Relaxed structures from a DFT study of the step H* + Cl* → HCl(g) (at the two atoms of one dimer (Si-H and Ge-Cl)) on otherwise clean Si(001)-2×1

They can include metastable forms, forms that only their symmetry keeps from distorting, and reference structures, such as a clean host or a free molecule. Many lattices were held, and may come from another functional. Learned potentials proposed many of the starting structures, and made any amorphous part.

A slab (1 Cl, 1 Ge, 33 H and 111 Si atoms), relaxed in r2SCAN+rVV10 with the first 64 atoms held:
146
Lattice="15.3748 0 0 0 15.3748 0 0 0 21" pbc="T T F"
H 1.922 0.789 4.75
H 5.766 0.789 4.75
H 9.609 0.789 4.75
H 13.453 0.789 4.75
H 1.922 3.055 4.75
H 5.766 3.055 4.75
H 9.609 3.055 4.75
H 13.453 3.055 4.75
H 1.922 4.633 4.75
H 5.766 4.633 4.75
H 9.609 4.633 4.75
H 13.453 4.633 4.75
H 1.922 6.899 4.75
H 5.766 6.899 4.75
H 9.609 6.899 4.75
H 13.453 6.899 4.75
H 1.922 8.476 4.75
H 5.766 8.476 4.75
H 9.609 8.476 4.75
H 13.453 8.476 4.75
H 1.922 10.742 4.75
H 5.766 10.742 4.75
H 9.609 10.742 4.75
H 13.453 10.742 4.75
H 1.922 12.32 4.75
H 5.766 12.32 4.75
H 9.609 12.32 4.75
H 13.453 12.32 4.75
H 1.922 14.586 4.75
H 5.766 14.586 4.75
H 9.609 14.586 4.75
H 13.453 14.586 4.75
Si 1.922 1.922 5.718
Si 5.766 1.922 5.718
Si 9.609 1.922 5.718
Si 13.453 1.922 5.718
Si 1.922 5.766 5.718
Si 5.766 5.766 5.718
Si 9.609 5.766 5.718
Si 13.453 5.766 5.718
Si 1.922 9.609 5.718
Si 5.766 9.609 5.718
Si 9.609 9.609 5.718
Si 13.453 9.609 5.718
Si 1.922 13.453 5.718
Si 5.766 13.453 5.718
Si 9.609 13.453 5.718
Si 13.453 13.453 5.718
Si 0 1.922 7.077
Si 3.844 1.922 7.077
Si 7.687 1.922 7.077
Si 11.531 1.922 7.077
Si 0 5.766 7.077
Si 3.844 5.766 7.077
Si 7.687 5.766 7.077
Si 11.531 5.766 7.077
Si 0 9.609 7.077
Si 3.844 9.609 7.077
Si 7.687 9.609 7.077
Si 11.531 9.609 7.077
Si 0 13.453 7.077
Si 3.844 13.453 7.077
Si 7.687 13.453 7.077
Si 11.531 13.453 7.077
Si 3.86 0 8.436
Si 7.622 0 8.43
Si 11.544 0 8.435
Si 15.312 0 8.43
Si 3.904 3.842 8.427
Si 7.672 3.842 8.434
Si 11.588 3.845 8.437
Si 15.358 3.842 8.431
Si 3.859 7.687 8.434
Si 7.631 7.687 8.43
Si 11.558 7.687 8.428
Si 15.313 7.687 8.431
Si 3.903 11.533 8.427
Si 7.672 11.533 8.434
Si 11.588 11.53 8.437
Si 15.359 11.533 8.431
Si 1.89 0 9.689
Si 9.573 0 9.689
Si 1.952 3.843 9.686
Si 9.632 3.848 9.704
Si 1.891 7.687 9.69
Si 9.592 7.687 9.679
Si 1.952 11.532 9.687
Si 9.632 11.527 9.704
Si 5.738 0 9.892
Si 13.426 0 9.887
Si 5.79 3.835 9.879
Si 13.483 3.842 9.885
Si 5.743 7.687 9.883
Si 13.43 7.687 9.892
Si 5.79 11.54 9.879
Si 13.483 11.533 9.885
Si 1.924 1.922 11.013
Si 9.609 1.918 11.021
Si 1.922 5.763 11.014
Si 9.639 5.778 11.012
Si 1.922 9.611 11.014
Si 9.639 9.596 11.011
Si 1.923 13.452 11.013
Si 9.608 13.456 11.022
Si 5.768 1.922 11.301
Si 13.457 1.92 11.295
Si 5.752 5.756 11.277
Si 13.458 5.757 11.293
Si 5.752 9.618 11.277
Si 13.458 9.617 11.294
Si 5.768 13.453 11.301
Si 13.457 13.455 11.294
Si 0.109 1.816 12.548
Si 3.737 2.03 12.548
Si 11.431 2.016 12.549
Si 3.737 5.654 12.546
Si 11.427 5.659 12.527
Si 7.787 5.799 12.506
Si 0.107 5.869 12.548
Si 0.108 9.504 12.548
Si 7.787 9.575 12.505
Si 3.736 9.721 12.546
Si 11.427 9.716 12.527
Si 3.738 13.346 12.549
Si 11.431 13.36 12.549
Si 0.109 13.557 12.548
Si 7.794 1.803 12.562
Si 7.793 13.571 12.562
Si 2.855 0 13.281
Si 10.541 0 13.29
Si 0.993 3.844 13.285
Si 8.728 3.808 13.281
Si 2.857 7.688 13.274
Si 0.993 11.529 13.285
Si 8.727 11.566 13.281
Ge 10.878 7.688 13.688
Si 8.423 7.687 13.759
Si 0.631 -0.001 14.002
Si 8.315 0 14.025
Si 3.219 3.843 14.009
Si 10.94 3.844 13.984
Si 0.636 7.686 13.999
Si 3.219 11.533 14.01
Si 10.939 11.531 13.983
H 7.889 7.687 15.148
Cl 11.656 7.688 15.733

A slab (1 Cl, 1 Ge, 33 H and 111 Si atoms), relaxed in rev-vdW-DF2 with the first 64 atoms held:
146
Lattice="15.3748 0 0 0 15.3748 0 0 0 21" pbc="T T F"
H 1.922 0.789 4.75
H 5.766 0.789 4.75
H 9.609 0.789 4.75
H 13.453 0.789 4.75
H 1.922 3.055 4.75
H 5.766 3.055 4.75
H 9.609 3.055 4.75
H 13.453 3.055 4.75
H 1.922 4.633 4.75
H 5.766 4.633 4.75
H 9.609 4.633 4.75
H 13.453 4.633 4.75
H 1.922 6.899 4.75
H 5.766 6.899 4.75
H 9.609 6.899 4.75
H 13.453 6.899 4.75
H 1.922 8.476 4.75
H 5.766 8.476 4.75
H 9.609 8.476 4.75
H 13.453 8.476 4.75
H 1.922 10.742 4.75
H 5.766 10.742 4.75
H 9.609 10.742 4.75
H 13.453 10.742 4.75
H 1.922 12.32 4.75
H 5.766 12.32 4.75
H 9.609 12.32 4.75
H 13.453 12.32 4.75
H 1.922 14.586 4.75
H 5.766 14.586 4.75
H 9.609 14.586 4.75
H 13.453 14.586 4.75
Si 1.922 1.922 5.718
Si 5.766 1.922 5.718
Si 9.609 1.922 5.718
Si 13.453 1.922 5.718
Si 1.922 5.766 5.718
Si 5.766 5.766 5.718
Si 9.609 5.766 5.718
Si 13.453 5.766 5.718
Si 1.922 9.609 5.718
Si 5.766 9.609 5.718
Si 9.609 9.609 5.718
Si 13.453 9.609 5.718
Si 1.922 13.453 5.718
Si 5.766 13.453 5.718
Si 9.609 13.453 5.718
Si 13.453 13.453 5.718
Si 0 1.922 7.077
Si 3.844 1.922 7.077
Si 7.687 1.922 7.077
Si 11.531 1.922 7.077
Si 0 5.766 7.077
Si 3.844 5.766 7.077
Si 7.687 5.766 7.077
Si 11.531 5.766 7.077
Si 0 9.609 7.077
Si 3.844 9.609 7.077
Si 7.687 9.609 7.077
Si 11.531 9.609 7.077
Si 0 13.453 7.077
Si 3.844 13.453 7.077
Si 7.687 13.453 7.077
Si 11.531 13.453 7.077
Si 3.86 0 8.447
Si 7.621 0 8.443
Si 11.545 0 8.446
Si 15.311 0 8.442
Si 3.903 3.842 8.44
Si 7.672 3.842 8.445
Si 11.587 3.845 8.449
Si 15.359 3.842 8.442
Si 3.859 7.687 8.446
Si 7.631 7.687 8.442
Si 11.558 7.687 8.44
Si 15.312 7.687 8.445
Si 3.903 11.533 8.44
Si 7.672 11.533 8.445
Si 11.587 11.53 8.45
Si 15.359 11.532 8.442
Si 1.891 0 9.714
Si 9.574 0 9.714
Si 1.95 3.844 9.712
Si 9.63 3.848 9.729
Si 1.892 7.687 9.716
Si 9.592 7.687 9.703
Si 1.95 11.531 9.712
Si 9.63 11.527 9.729
Si 5.737 0 9.912
Si 13.424 0 9.906
Si 5.791 3.834 9.897
Si 13.484 3.842 9.904
Si 5.742 7.687 9.902
Si 13.428 7.687 9.913
Si 5.791 11.54 9.897
Si 13.484 11.533 9.904
Si 1.923 1.922 11.049
Si 9.638 5.778 11.049
Si 9.638 9.597 11.048
Si 9.609 1.918 11.058
Si 1.922 5.763 11.052
Si 1.922 9.611 11.051
Si 1.923 13.452 11.05
Si 9.609 13.457 11.059
Si 5.768 1.922 11.328
Si 13.458 1.92 11.32
Si 5.75 5.756 11.303
Si 13.458 5.757 11.321
Si 5.749 9.618 11.303
Si 13.458 9.618 11.321
Si 5.768 13.452 11.327
Si 13.458 13.454 11.32
Si 7.781 5.797 12.549
Si 7.781 9.577 12.548
Si 0.104 1.806 12.592
Si 7.789 1.793 12.606
Si 3.743 2.04 12.592
Si 11.437 2.025 12.593
Si 3.742 5.645 12.592
Si 11.431 5.642 12.57
Si 0.101 5.88 12.594
Si 0.102 9.493 12.594
Si 3.742 9.731 12.592
Si 11.431 9.733 12.57
Si 3.743 13.336 12.593
Si 11.438 13.351 12.593
Si 0.104 13.567 12.592
Si 7.788 13.581 12.607
Si 2.853 0.001 13.326
Si 10.54 0.001 13.336
Si 0.994 3.844 13.331
Si 8.735 3.801 13.33
Si 2.855 7.688 13.32
Si 0.994 11.529 13.331
Si 8.734 11.572 13.33
Ge 10.888 7.688 13.731
Si 8.418 7.687 13.813
Si 0.614 -0.001 14.091
Si 8.297 0 14.113
Si 3.237 3.842 14.099
Si 10.963 3.841 14.078
Si 0.618 7.686 14.092
Si 3.237 11.533 14.099
Si 10.962 11.534 14.076
H 7.873 7.687 15.212
Cl 11.685 7.689 15.794

A slab (1 Cl, 1 Ge, 33 H and 111 Si atoms), relaxed in PBEsol with the first 64 atoms held:
146
Lattice="15.3748 0 0 0 15.3748 0 0 0 21" pbc="T T F"
H 1.922 0.789 4.75
H 5.766 0.789 4.75
H 9.609 0.789 4.75
H 13.453 0.789 4.75
H 1.922 3.055 4.75
H 5.766 3.055 4.75
H 9.609 3.055 4.75
H 13.453 3.055 4.75
H 1.922 4.633 4.75
H 5.766 4.633 4.75
H 9.609 4.633 4.75
H 13.453 4.633 4.75
H 1.922 6.899 4.75
H 5.766 6.899 4.75
H 9.609 6.899 4.75
H 13.453 6.899 4.75
H 1.922 8.476 4.75
H 5.766 8.476 4.75
H 9.609 8.476 4.75
H 13.453 8.476 4.75
H 1.922 10.742 4.75
H 5.766 10.742 4.75
H 9.609 10.742 4.75
H 13.453 10.742 4.75
H 1.922 12.32 4.75
H 5.766 12.32 4.75
H 9.609 12.32 4.75
H 13.453 12.32 4.75
H 1.922 14.586 4.75
H 5.766 14.586 4.75
H 9.609 14.586 4.75
H 13.453 14.586 4.75
Si 1.922 1.922 5.718
Si 5.766 1.922 5.718
Si 9.609 1.922 5.718
Si 13.453 1.922 5.718
Si 1.922 5.766 5.718
Si 5.766 5.766 5.718
Si 9.609 5.766 5.718
Si 13.453 5.766 5.718
Si 1.922 9.609 5.718
Si 5.766 9.609 5.718
Si 9.609 9.609 5.718
Si 13.453 9.609 5.718
Si 1.922 13.453 5.718
Si 5.766 13.453 5.718
Si 9.609 13.453 5.718
Si 13.453 13.453 5.718
Si 0 1.922 7.077
Si 3.844 1.922 7.077
Si 7.687 1.922 7.077
Si 11.531 1.922 7.077
Si 0 5.766 7.077
Si 3.844 5.766 7.077
Si 7.687 5.766 7.077
Si 11.531 5.766 7.077
Si 0 9.609 7.077
Si 3.844 9.609 7.077
Si 7.687 9.609 7.077
Si 11.531 9.609 7.077
Si 0 13.453 7.077
Si 3.844 13.453 7.077
Si 7.687 13.453 7.077
Si 11.531 13.453 7.077
Si 3.859 0 8.435
Si 7.615 0 8.43
Si 11.544 0 8.434
Si 15.305 0 8.43
Si 3.909 3.841 8.426
Si 7.673 3.842 8.433
Si 11.592 3.845 8.437
Si 15.358 3.842 8.431
Si 3.859 7.687 8.433
Si 7.626 7.687 8.429
Si 11.559 7.687 8.427
Si 15.306 7.687 8.432
Si 3.908 11.533 8.426
Si 7.674 11.533 8.433
Si 11.592 11.53 8.437
Si 15.358 11.532 8.431
Si 1.888 0 9.688
Si 9.571 0 9.687
Si 1.953 3.843 9.685
Si 9.634 3.849 9.705
Si 1.89 7.687 9.69
Si 9.591 7.687 9.676
Si 1.953 11.532 9.685
Si 9.634 11.526 9.706
Si 5.733 0 9.892
Si 13.421 0 9.887
Si 5.794 3.833 9.878
Si 13.486 3.842 9.886
Si 5.739 7.687 9.881
Si 13.425 7.687 9.895
Si 5.793 11.541 9.877
Si 13.486 11.533 9.886
Si 1.924 1.922 11.015
Si 9.61 1.917 11.024
Si 1.923 5.763 11.016
Si 9.639 5.78 11.017
Si 1.923 9.611 11.016
Si 9.639 9.595 11.015
Si 1.924 13.452 11.016
Si 9.61 13.458 11.026
Si 5.768 1.921 11.298
Si 13.458 1.92 11.29
Si 5.748 5.755 11.27
Si 13.457 5.757 11.292
Si 5.747 9.619 11.27
Si 13.457 9.617 11.293
Si 5.768 13.453 11.296
Si 13.459 13.455 11.29
Si 0.107 1.799 12.546
Si 3.741 2.047 12.547
Si 11.436 2.032 12.547
Si 3.74 5.638 12.546
Si 11.428 5.643 12.532
Si 7.78 5.8 12.5
Si 0.105 5.885 12.545
Si 0.106 9.487 12.545
Si 7.779 9.573 12.498
Si 3.739 9.739 12.546
Si 11.427 9.732 12.531
Si 3.742 13.329 12.547
Si 11.436 13.345 12.548
Si 0.107 13.574 12.547
Si 7.791 1.784 12.56
Si 7.79 13.59 12.561
Si 2.84 0.001 13.233
Si 10.527 0.001 13.245
Si 1.01 3.843 13.236
Si 8.75 3.799 13.229
Si 2.843 7.688 13.225
Si 1.01 11.529 13.237
Si 8.748 11.575 13.229
Si 8.429 7.687 13.748
Ge 10.879 7.688 13.681
Si 0.632 -0.001 14.028
Si 3.22 3.842 14.036
Si 10.943 3.841 14.013
Si 0.637 7.686 14.023
Si 3.22 11.534 14.036
Si 10.942 11.534 14.011
Si 8.316 0 14.052
H 7.894 7.687 15.152
Cl 11.608 7.693 15.747
